Relaxed surfaces of Ga4SiS4 (Pa-3)

Miller indices refer to the conventional cell with roughly a = 11.5 Å. A slab's termination, or an adsorbate's site, needn't be the most stable one. Unless it was free, the lattice is the bulk crystal's, which may come from another functional.

A (111) slab (64 Ga, 64 S and 16 Si atoms), relaxed in r2SCAN with the first 54 atoms held:
144
Lattice="16.2188 0 0 8.1094 14.0458 0 0 0 27.1474" pbc="T T F"
S 14.153 0.384 11.415
S 1.366 1.597 11.415
S 8.809 12.065 11.415
Ga 6.629 2.854 11.573
Ga 10.433 4.313 11.573
Ga 7.267 6.878 11.573
Ga 19.805 6.752 11.727
Ga 12.164 7.564 11.727
Ga 16.687 13.775 11.727
Ga 14.094 4.428 11.897
Ga 21.556 9.991 11.897
Ga 13.007 13.672 11.897
S 16.219 9.364 11.953
Si 8.109 4.682 12.25
Ga 17.501 3.712 12.423
S 14.23 6.677 12.448
S 19.54 8.985 12.448
Ga 10.683 11.079 12.423
S 14.886 12.43 12.448
Ga 20.472 13.3 12.423
Ga 0 0 12.492
S 5.378 1.577 13.033
S 12.164 3.869 13.033
S 6.786 8.6 13.033
S 8.842 1.154 13.591
S 15.486 3.528 13.556
S 4.687 5.811 13.591
S 10.798 7.081 13.591
S 21.639 11.647 13.556
S 11.531 12.917 13.556
S 12.164 0.813 14.114
S 2.732 3.105 14.114
S 9.433 10.128 14.114
Ga 6.827 0.969 14.724
Ga 8.109 4.682 14.655
Ga 11.966 5.428 14.724
S 17.551 6.298 14.699
Ga 5.536 7.649 14.724
S 12.897 9.743 14.699
S 18.208 12.051 14.699
Si 0 0 14.897
S 16.219 9.364 15.194
Ga 10.234 0.254 15.25
Ga 3.212 5.056 15.25
Ga 10.882 8.736 15.25
Ga 15.75 4.953 15.42
Ga 20.273 11.164 15.42
Ga 12.633 11.975 15.42
Ga 13.895 0.368 15.574
Ga 1.481 1.828 15.574
Ga 8.952 11.849 15.574
S 6.744 3.085 15.732
S 10.175 4.298 15.732
S 7.409 6.663 15.732
S 16.875 5.712 6.887
S 12.727 10.621 6.887
S 19.053 11.759 6.887
S 9.44 0.907 7.318
S 4.174 5.417 7.318
S 10.713 7.722 7.318
Ga 16.219 9.364 7.371
S 12.823 0.397 8.106
S 2.042 2.743 8.106
S 9.463 10.906 8.106
Ga 15.281 5.674 8.371
Ga 19.883 10.397 8.371
Ga 13.492 12.021 8.371
S 0 0 8.456
Ga 18.429 5.135 8.463
Ga 11.451 9.564 8.463
Ga 18.776 13.392 8.463
Ga 8.964 2.322 8.931
Ga 5.638 5.122 8.931
Ga 9.726 6.602 8.931
Si 8.109 4.682 9.015
S 14.717 7.712 9.078
S 18.4 8.889 9.078
S 15.539 11.49 9.078
Ga 3.662 1.839 9.368
Ga 16.454 2.108 9.416
Ga 12.795 2.251 9.368
Ga 7.871 9.955 9.368
Ga 9.817 12.788 9.416
Ga 22.385 13.196 9.416
Si 14.642 3.713 9.652
Si 21.901 10.824 9.652
Si 12.114 13.555 9.652
S 7.424 1.165 10.246
S 11.498 5.847 10.246
S 5.406 7.034 10.246
S 10.785 2.303 10.441
S 4.712 3.554 10.441
S 8.832 8.188 10.441
Si 17.857 5.625 10.857
Si 12.162 9.814 10.857
Si 18.637 12.652 10.857
Ga 15.983 7.27 10.977
Ga 18.15 10.207 10.977
Ga 14.523 10.615 10.977
Ga 17.914 8.113 16.17
Ga 14.288 8.521 16.17
Ga 16.454 11.458 16.17
Si 13.8 6.076 16.29
Si 20.276 8.913 16.29
Si 14.58 13.103 16.29
S 3.398 1.127 16.706
S 13.543 2.379 16.706
S 7.387 10.54 16.706
S 16.904 3.517 16.901
S 10.812 11.693 16.901
S 20.939 12.881 16.901
Si 9.686 0.969 17.496
Si 4.105 5.173 17.496
Si 10.537 7.904 17.496
Ga 7.874 2.574 17.732
Ga 10.052 5.532 17.732
Ga 6.402 5.94 17.732
Ga 11.533 2.43 17.78
Ga 4.448 2.843 17.78
Ga 8.348 8.772 17.78
Si 0 0 18.132
S 16.898 7.237 18.069
S 14.037 9.839 18.069
S 17.721 11.016 18.069
Ga 15.364 2.36 18.216
Ga 22.711 12.126 18.216
Ga 10.581 13.606 18.216
S 8.109 4.682 18.691
Ga 13.661 5.335 18.684
Ga 20.986 9.163 18.684
Ga 14.009 13.593 18.684
Ga 18.946 6.707 18.777
Ga 12.554 8.331 18.777
Ga 17.157 13.054 18.777
S 6.067 1.939 19.041
S 11.506 4.285 19.041
S 6.755 7.822 19.041
S 14.888 3.775 19.83
Ga 16.219 9.364 19.777
S 21.724 11.005 19.83
S 12.044 13.311 19.83
S 13.384 6.969 20.26
S 19.71 8.106 20.26
S 15.562 13.016 20.26

A (111) slab (64 Ga, 64 S and 16 Si atoms), relaxed in r2SCAN with the first 60 atoms held:
144
Lattice="16.2188 0 0 8.1094 14.0458 0 0 0 26.66" pbc="T T F"
Si 17.841 5.619 10.961
Si 12.164 9.831 10.961
Si 18.651 12.642 10.961
Ga 16.02 7.25 11.082
Ga 18.148 10.249 11.082
Ga 14.488 10.593 11.082
S 14.153 0.384 11.451
S 1.366 1.597 11.451
S 8.809 12.065 11.451
Ga 6.629 2.854 11.608
Ga 10.433 4.313 11.608
Ga 7.267 6.878 11.608
Ga 19.805 6.752 11.762
Ga 12.164 7.564 11.762
Ga 16.687 13.775 11.762
Ga 14.094 4.428 11.932
Ga 21.556 9.991 11.932
Ga 13.007 13.672 11.932
S 16.219 9.364 11.988
Si 8.109 4.682 12.286
Ga 0 0 12.528
Ga 17.501 3.712 12.458
S 14.23 6.677 12.484
S 19.54 8.985 12.484
Ga 10.683 11.079 12.458
S 14.886 12.43 12.484
Ga 20.472 13.3 12.458
S 5.378 1.577 13.069
S 12.164 3.869 13.069
S 6.786 8.6 13.069
S 8.842 1.154 13.626
S 15.486 3.528 13.591
S 4.687 5.811 13.626
S 10.798 7.081 13.626
S 21.639 11.647 13.591
S 11.531 12.917 13.591
S 12.164 0.813 14.149
S 2.732 3.105 14.149
S 9.433 10.128 14.149
Ga 8.109 4.682 14.69
S 17.551 6.298 14.734
S 12.897 9.743 14.734
S 18.208 12.051 14.734
Ga 6.827 0.969 14.759
Ga 11.966 5.428 14.759
Ga 5.536 7.649 14.759
Si 0 0 14.932
S 16.219 9.364 15.229
Ga 10.234 0.254 15.285
Ga 3.212 5.056 15.285
Ga 10.882 8.736 15.285
Ga 15.75 4.953 15.456
Ga 20.273 11.164 15.456
Ga 12.633 11.975 15.456
Ga 13.895 0.368 15.609
Ga 1.481 1.828 15.609
Ga 8.952 11.849 15.609
S 6.744 3.085 15.767
S 10.175 4.298 15.767
S 7.409 6.663 15.767
S 16.951 5.82 7.012
S 12.783 10.502 7.012
S 18.922 11.77 7.012
S 11.143 2.854 7.074
S 5.009 2.969 7.074
S 8.175 8.223 7.074
S 9.758 1.32 7.413
S 4.373 4.935 7.413
S 10.197 7.791 7.413
Ga 16.219 9.364 7.483
S 12.944 0.327 8.176
S 1.92 2.673 8.176
S 9.464 11.047 8.176
S 0 0 8.528
Ga 15.296 5.657 8.469
Ga 19.891 10.418 8.469
Ga 13.47 12.017 8.469
Ga 18.288 4.925 8.591
Ga 11.339 9.791 8.591
Ga 19.029 13.376 8.591
Ga 4.01 1.944 8.904
Ga 12.53 2.501 8.904
Ga 7.788 9.601 8.904
Ga 8.997 2.422 9.246
Ga 5.709 5.043 9.246
Ga 9.623 6.58 9.246
S 14.748 7.708 9.168
S 18.388 8.918 9.168
S 15.52 11.466 9.168
Si 8.109 4.682 9.343
Ga 16.362 2.087 9.527
Ga 9.846 12.878 9.527
Ga 22.449 13.126 9.527
Si 14.523 3.676 9.648
Si 21.992 10.739 9.648
Si 12.141 13.676 9.648
S 7.412 1.12 10.258
S 11.543 5.859 10.258
S 5.373 7.067 10.258
S 10.851 2.264 10.588
S 4.644 3.516 10.588
S 8.832 8.266 10.588
Si 13.789 6.076 16.244
Ga 17.936 8.121 16.178
Ga 14.283 8.498 16.178
Si 20.281 8.904 16.244
Ga 16.437 11.473 16.178
Si 14.586 13.112 16.244
S 3.373 1.171 16.823
S 13.518 2.335 16.823
S 7.437 10.539 16.823
S 16.879 3.522 16.937
S 10.829 11.713 16.937
S 20.948 12.857 16.937
Si 9.64 0.917 17.56
Si 4.083 5.239 17.56
Si 10.605 7.89 17.56
Ga 7.914 2.597 17.733
Ga 10.012 5.556 17.733
Ga 6.401 5.893 17.733
Ga 11.486 2.375 17.86
Ga 4.423 2.911 17.86
Ga 8.419 8.76 17.86
S 17.154 7.394 18.239
S 14.045 9.539 18.239
S 17.457 11.159 18.239
Si 0 0 18.268
Ga 15.36 2.396 18.317
Ga 22.682 12.104 18.317
Ga 10.614 13.591 18.317
Ga 13.57 5.356 18.632
Ga 21.014 9.073 18.632
Ga 14.073 13.662 18.632
S 8.109 4.682 18.735
Ga 19.357 7.207 18.822
Ga 12.782 7.725 18.822
Ga 16.518 13.16 18.822
S 6.092 1.952 19.061
S 11.483 4.3 19.061
S 6.754 7.794 19.061
Ga 16.219 9.364 19.648
S 14.89 3.976 19.838
S 21.549 10.908 19.838
S 12.217 13.208 19.838

A (201) slab (64 Ga, 64 S and 16 Si atoms), relaxed in r2SCAN with the first 56 atoms held:
144
Lattice="11.4684 0 0 0 25.6441 0 0 0 24.2515" pbc="T T F"
Ga 5.279 13.588 10.231
Si 6.882 9.233 10.33
S 7.588 13.236 10.436
S 1.854 13.257 10.394
Ga 2.55 21.252 10.389
S 4.799 21.771 10.425
S 10.509 11.066 10.457
S 10.509 23.93 10.478
S 2.844 9.78 10.815
Ga 11.013 13.304 10.798
Ga 0.456 2.083 10.889
S 8.625 5.606 10.872
S 0.959 4.321 11.23
S 0.959 17.101 11.209
S 9.615 2.13 11.294
S 3.88 2.151 11.252
S 6.67 19.26 11.262
Ga 8.919 19.779 11.298
Si 4.587 6.154 11.357
Ga 6.19 1.799 11.457
Ga 4.998 10.178 11.576
Ga 8.284 7.771 11.706
Ga 3.199 16.52 11.681
S 2.844 24.415 11.721
Ga 4.998 23.567 11.86
Si 6.882 25.131 11.869
Ga 3.199 4.291 11.978
S 10.533 8.112 12.099
S 4.799 12.404 12.153
Ga 8.933 16.224 12.274
Si 1.147 21.028 12.383
Ga 10.732 22.592 12.391
Ga 2.55 12.744 12.546
S 8.578 21.744 12.531
Ga 8.933 3.995 12.57
Ga 10.732 10.338 12.675
Ga 0.456 18.717 12.795
Si 10.321 14.362 12.895
Ga 3.184 0.737 12.953
S 0.936 1.255 12.99
S 6.693 3.414 13.042
S 6.693 16.195 13.022
S 3.88 18.386 12.958
S 9.615 18.365 13
S 8.578 10.735 13.437
S 2.891 14.909 13.379
Ga 6.19 18.433 13.363
Ga 5.279 7.211 13.453
S 1.854 7.28 13.816
S 4.775 9.45 13.794
S 4.775 22.23 13.773
S 10.533 24.389 13.826
S 7.588 7.259 13.858
Si 1.147 11.283 13.921
Ga 8.284 24.907 13.863
Ga 11.013 6.927 14.021
S 10.586 23.403 6.842
Si 1.355 10.754 7.025
S 9.645 8.121 7.425
S 8.568 11.54 7.385
Ga 1.051 2.862 7.46
S 1.114 16.854 7.526
S 2.591 4.414 7.736
S 4.014 8.06 7.732
Ga 10.769 11.742 7.679
Ga 9.218 6.009 7.78
S 6.498 18.922 7.774
Si 10.374 3.943 7.866
S 6.885 5.952 7.86
Ga 0.291 8.805 7.879
Ga 10.681 25.283 7.993
S 8.529 0.379 8.246
Ga 8.135 20.254 8.335
S 4.654 25.027 8.347
S 7.605 22.621 8.391
Ga 6.047 8.006 8.485
Ga 3.057 16.952 8.509
S 4.751 12.167 8.559
S 10.77 14.096 8.564
S 1.934 22.67 8.711
Si 1.025 0.899 8.838
Ga 11.105 22.353 8.767
Ga 5.473 23.092 8.769
Ga 0.826 5.077 9.013
Ga 2.653 11.382 8.999
S 2.707 19.361 9
Ga 8.88 2.543 9.144
Ga 0.618 18.394 9.127
Ga 8.761 14.599 9.207
Si 10.31 20.098 9.301
Ga 2.618 24.832 9.384
S 6.606 2.917 9.452
S 1.014 7.29 9.469
Ga 8.249 11.057 9.551
Ga 6.456 17.611 9.665
Ga 3.273 7.696 9.86
Si 4.716 15.969 9.913
S 8.662 16.722 9.897
Ga 8.278 24.464 9.991
Ga 6.468 5.161 10.08
Ga 0.734 15.355 14.171
Si 10.45 4.546 14.339
Ga 2.544 21.696 14.261
S 2.927 3.794 14.355
Ga 9.007 12.819 14.391
Ga 0.721 2.904 14.587
Ga 2.515 9.458 14.701
S 6.748 13.225 14.782
S 0.872 17.598 14.799
Ga 8.352 21.328 14.867
Si 4.575 0.417 14.951
Ga 3.027 5.917 15.045
Ga 6.352 2.121 15.124
Ga 3.145 17.973 15.108
Ga 6.56 15.438 15.238
S 8.441 1.154 15.252
Ga 8.387 9.133 15.253
Si 6.76 19.617 15.413
Ga 11.208 23.068 15.482
S 7.668 23.489 15.541
Ga 5.371 23.807 15.485
Ga 8.791 3.563 15.742
S 5.036 6.419 15.687
S 10.486 8.348 15.692
Ga 0.313 12.509 15.766
Ga 2.401 0.262 15.917
S 10.388 21.133 15.905
S 1.87 23.538 15.86
S 2.795 20.137 16.006
Ga 4.947 20.876 16.259
Ga 6.025 11.71 16.372
S 1.151 14.563 16.391
Si 4.64 16.572 16.385
S 0.764 1.593 16.477
S 9.748 12.455 16.519
Ga 3.483 14.506 16.471
S 8.326 16.102 16.515
Ga 5.035 8.773 16.573
S 6.848 3.662 16.725
S 3.91 12.394 16.826
Ga 6.785 17.654 16.791
S 2.834 8.975 16.866
Si 7.089 9.761 17.227
S 4.851 22.756 17.41

A (100) slab (32 Ga, 32 S and 8 Si atoms), relaxed in r2SCAN:
72
Lattice="11.4684 0 0 0 11.4684 0 0 0 25.4553" pbc="T T F"
S 7.915 0.956 6.709
S 4.019 6.591 6.875
Ga 9.903 0.559 7.564
Ga 5.969 6.268 7.685
S 10.573 2.729 7.923
Ga 8.216 2.834 7.863
S 6.895 8.423 7.893
S 4.696 1.198 8.497
S 0.877 6.988 8.477
Ga 8.95 8.613 8.764
Si 6.819 4.437 8.91
Ga 2.965 6.168 8.915
Si 10.568 10.285 8.994
S 3.164 9.712 9.055
S 2.623 3.964 9.199
Ga 4.715 3.214 9.443
Ga 1.117 8.938 9.441
Ga 2.955 0.388 9.543
Ga 10.916 2.634 10.271
Ga 6.257 8.358 10.273
Ga 8.336 5.209 10.614
S 10.618 4.9 10.717
S 6.677 10.629 10.666
Ga 8.954 11.112 10.694
S 8.697 1.94 10.769
S 8.506 7.585 10.828
Si 4.438 6.859 10.896
Si 1.248 1.209 11.075
S 4.845 2.867 11.811
S 0.949 8.637 11.807
Ga 3.214 8.409 12.239
Ga 2.6 2.685 12.377
Ga 5.287 5.069 12.413
Ga 0.498 10.815 12.491
S 3.896 10.618 12.623
S 1.895 4.898 12.69
S 7.63 4.898 12.766
S 9.63 10.618 12.833
Ga 11.021 5.069 13.042
Ga 6.233 10.815 12.964
Ga 8.335 2.685 13.079
Ga 8.948 8.409 13.216
S 10.58 2.867 13.644
S 6.684 8.637 13.648
Si 6.982 1.209 14.38
Si 10.172 6.859 14.559
S 2.772 7.585 14.628
S 2.963 1.94 14.687
S 4.884 4.9 14.738
Ga 2.601 5.209 14.841
S 0.942 10.629 14.789
Ga 3.22 11.112 14.761
Ga 5.182 2.634 15.184
Ga 0.523 8.358 15.183
Ga 8.689 0.388 15.912
Ga 10.45 3.214 16.012
Ga 6.852 8.938 16.014
S 8.357 3.964 16.256
S 8.898 9.712 16.4
Si 1.085 4.437 16.545
Ga 8.699 6.168 16.54
Si 4.833 10.285 16.461
Ga 3.216 8.613 16.692
S 10.43 1.198 16.958
S 6.611 6.988 16.978
S 4.838 2.729 17.532
Ga 2.482 2.834 17.592
S 1.16 8.423 17.562
Ga 0.234 6.268 17.771
Ga 4.169 0.559 17.891
S 9.753 6.591 18.58
S 2.181 0.956 18.746

A (210) slab (64 Ga, 64 S and 16 Si atoms), relaxed in r2SCAN:
144
Lattice="11.4684 0 0 0 25.6441 0 0 0 24.0374" pbc="T T F"
Si 6.834 11.913 7.133
Si 10.369 24.735 7.133
S 2.876 5.125 7.324
S 2.858 17.947 7.324
Ga 0.748 4.617 7.532
Ga 4.987 17.439 7.532
S 0.808 2.249 7.672
Si 10.164 5.719 7.705
S 4.927 15.071 7.672
Si 7.038 18.541 7.705
S 2.789 12.002 7.8
S 2.945 24.824 7.8
S 10.529 9.867 8.01
S 6.674 22.689 8.01
Ga 8.232 10.251 8.125
Ga 8.97 23.073 8.125
Ga 2.77 1.294 8.261
Ga 2.965 14.116 8.261
Ga 9.089 0.454 8.589
S 6.804 3.768 8.64
Ga 8.114 13.276 8.589
S 10.399 16.59 8.64
S 6.758 0.37 8.659
Ga 4.942 11.81 8.679
S 10.444 13.192 8.659
Ga 0.792 24.632 8.679
Ga 11.043 7.686 8.82
Ga 6.16 20.508 8.82
S 1.908 8.132 8.977
S 7.695 8.128 8.964
S 9.507 20.95 8.964
S 3.826 20.954 8.977
Ga 8.862 4.345 9.241
Ga 8.34 17.167 9.241
Ga 2.574 5.947 9.408
Ga 3.161 18.769 9.408
Ga 5.553 8.168 9.471
Ga 0.181 20.99 9.471
Ga 10.85 11.262 9.879
Ga 6.353 24.084 9.879
S 3.92 2.234 9.951
S 9.602 2.158 10.048
Ga 0.397 2.537 10.017
S 4.864 6.169 9.982
S 7.601 14.98 10.048
S 1.815 15.056 9.951
Ga 5.337 15.359 10.017
S 0.87 18.991 9.982
Ga 6.318 2.145 10.099
Ga 10.884 14.967 10.099
S 4.667 9.985 10.267
S 1.068 22.807 10.267
S 1.026 0.385 10.652
S 4.708 13.207 10.652
S 8.663 11.075 10.803
S 8.54 23.897 10.803
Ga 2.454 9.306 10.9
Ga 3.281 22.128 10.9
Si 1.167 4.662 10.965
Si 4.568 17.484 10.965
S 10.595 8.138 11.107
S 6.608 20.96 11.107
Ga 3.251 0.411 11.301
Ga 8.375 8.766 11.263
Ga 2.483 13.233 11.301
Ga 8.827 21.588 11.263
S 8.571 5.165 11.5
S 8.632 17.987 11.5
Si 1.145 11.198 11.568
Si 4.59 24.02 11.568
Ga 10.715 5.936 11.784
Ga 6.487 18.758 11.784
Ga 4.981 6.886 12.253
Ga 0.753 19.708 12.253
Si 6.879 1.624 12.469
S 2.837 7.657 12.538
Si 10.324 14.447 12.469
S 2.898 20.479 12.538
Ga 8.985 12.411 12.736
Ga 8.217 25.233 12.736
Ga 2.641 4.056 12.774
Ga 3.093 16.878 12.774
S 4.861 4.684 12.93
S 0.873 17.506 12.93
Ga 8.188 3.516 13.137
Si 6.901 8.16 13.072
Ga 9.015 16.338 13.137
Si 10.302 20.982 13.072
S 2.929 1.747 13.234
S 2.806 14.569 13.234
S 6.76 12.437 13.386
S 10.443 25.259 13.386
S 10.401 2.837 13.771
S 6.802 15.659 13.771
Ga 0.584 10.677 13.938
Ga 5.15 23.499 13.938
Ga 6.131 10.285 14.021
S 3.868 10.664 13.989
Ga 11.071 23.107 14.021
S 1.867 23.486 13.989
S 10.598 6.653 14.056
S 9.654 10.588 14.086
S 6.604 19.475 14.056
S 7.549 23.41 14.086
Ga 5.115 1.56 14.158
Ga 0.619 14.382 14.158
Ga 11.287 4.654 14.567
Ga 8.308 6.875 14.629
Ga 5.915 17.476 14.567
Ga 8.895 19.697 14.629
Ga 3.128 8.477 14.796
Ga 2.606 21.299 14.796
S 1.961 4.694 15.073
S 7.642 4.69 15.061
S 3.773 17.516 15.073
S 9.561 17.512 15.061
Ga 5.308 5.137 15.217
Ga 0.426 17.959 15.217
Ga 10.676 1.012 15.358
S 1.07 9.054 15.398
Ga 3.355 12.368 15.448
S 1.024 12.452 15.378
Ga 6.527 13.834 15.358
S 4.665 21.877 15.398
Ga 2.38 25.191 15.448
S 4.71 25.274 15.378
Ga 8.504 11.528 15.776
Ga 8.699 24.35 15.776
Ga 2.498 2.571 15.912
Ga 3.236 15.393 15.912
S 4.795 2.955 16.027
S 0.94 15.777 16.027
S 8.524 0.82 16.237
S 8.679 13.642 16.237
Si 4.43 7.103 16.333
Si 1.304 19.925 16.333
S 6.542 10.573 16.365
S 10.661 23.395 16.365
Ga 6.482 8.205 16.506
Ga 10.721 21.027 16.506
S 8.61 7.697 16.713
S 8.592 20.519 16.713
Si 1.1 0.909 16.905
Si 4.635 13.731 16.905
